Relaxed crystal structures

Na2ZnAlF7 (Imma), relaxed in r2SCAN:
{"group": "Imma", "cell": {"a": 7.047, "b": 10.099, "c": 7.346}, "sites": [["Na", "4a", 0, 0, 0], ["Na", "4c", 0.25, 0.25, 0.25], ["Zn", "4d", 0.25, 0.25, 0.75], ["Al", "4b", 0, 0, 0.5], ["F", "4e", 0, 0.25, 0.8755], ["F", "8h", 0, 0.0827, 0.2778], ["F", "16j", 0.1864, 0.1119, 0.5634]]}

Ag2ZnGaF7 (Imma), relaxed in r2SCAN:
{"group": "Imma", "cell": {"a": 7.279, "b": 10.321, "c": 7.708}, "sites": [["Ag", "4a", 0, 0, 0], ["Ag", "4c", 0.25, 0.25, 0.25], ["Zn", "4d", 0.25, 0.25, 0.75], ["Ga", "4b", 0, 0, 0.5], ["F", "4e", 0, 0.25, 0.853], ["F", "8h", 0, 0.0898, 0.282], ["F", "16j", 0.1891, 0.1136, 0.5695]]}

Na2ZnGaF7 (Imma), relaxed in r2SCAN:
{"group": "Imma", "cell": {"a": 7.147, "b": 10.276, "c": 7.444}, "sites": [["Na", "4a", 0, 0, 0], ["Na", "4c", 0.25, 0.25, 0.25], ["Zn", "4d", 0.25, 0.25, 0.75], ["Ga", "4b", 0, 0, 0.5], ["F", "4e", 0, 0.25, 0.8608], ["F", "8h", 0, 0.0869, 0.2713], ["F", "16j", 0.1961, 0.1148, 0.5607]]}

Cu2ZnAlF7 (Imma), relaxed in r2SCAN:
{"group": "Imma", "cell": {"a": 7.235, "b": 10.154, "c": 6.964}, "sites": [["Cu", "4a", 0, 0, 0], ["Cu", "4c", 0.25, 0.25, 0.25], ["Zn", "4d", 0.25, 0.25, 0.75], ["Al", "4b", 0, 0, 0.5], ["F", "4e", 0, 0.25, 0.8647], ["F", "8h", 0, 0.0627, 0.2544], ["F", "16j", 0.1784, 0.1197, 0.5416]]}

ZnAu2AlF7 (Imma), relaxed in r2SCAN:
{"group": "Imma", "cell": {"a": 7.483, "b": 10.313, "c": 7.358}, "sites": [["Au", "4a", 0, 0, 0], ["Au", "4c", 0.25, 0.25, 0.25], ["Zn", "4d", 0.25, 0.25, 0.75], ["Al", "4b", 0, 0, 0.5], ["F", "4e", 0, 0.25, 0.8522], ["F", "8h", 0, 0.075, 0.2741], ["F", "16j", 0.1698, 0.1146, 0.563]]}

K2ZnAlF7 (Imma), relaxed in r2SCAN:
{"group": "Imma", "cell": {"a": 7.392, "b": 10.308, "c": 7.808}, "sites": [["K", "4a", 0, 0, 0], ["K", "4c", 0.25, 0.25, 0.25], ["Zn", "4d", 0.25, 0.25, 0.75], ["Al", "4b", 0, 0, 0.5], ["F", "4e", 0, 0.25, 0.8595], ["F", "8h", 0, 0.0821, 0.2995], ["F", "16j", 0.1776, 0.111, 0.5737]]}

Rb2ZnAlF7 (Imma), relaxed in r2SCAN:
{"group": "Imma", "cell": {"a": 7.583, "b": 10.462, "c": 8.039}, "sites": [["Rb", "4a", 0, 0, 0], ["Rb", "4c", 0.25, 0.25, 0.25], ["Zn", "4d", 0.25, 0.25, 0.75], ["Al", "4b", 0, 0, 0.5], ["F", "4e", 0, 0.25, 0.8496], ["F", "8h", 0, 0.0802, 0.3081], ["F", "16j", 0.1732, 0.1109, 0.5771]]}
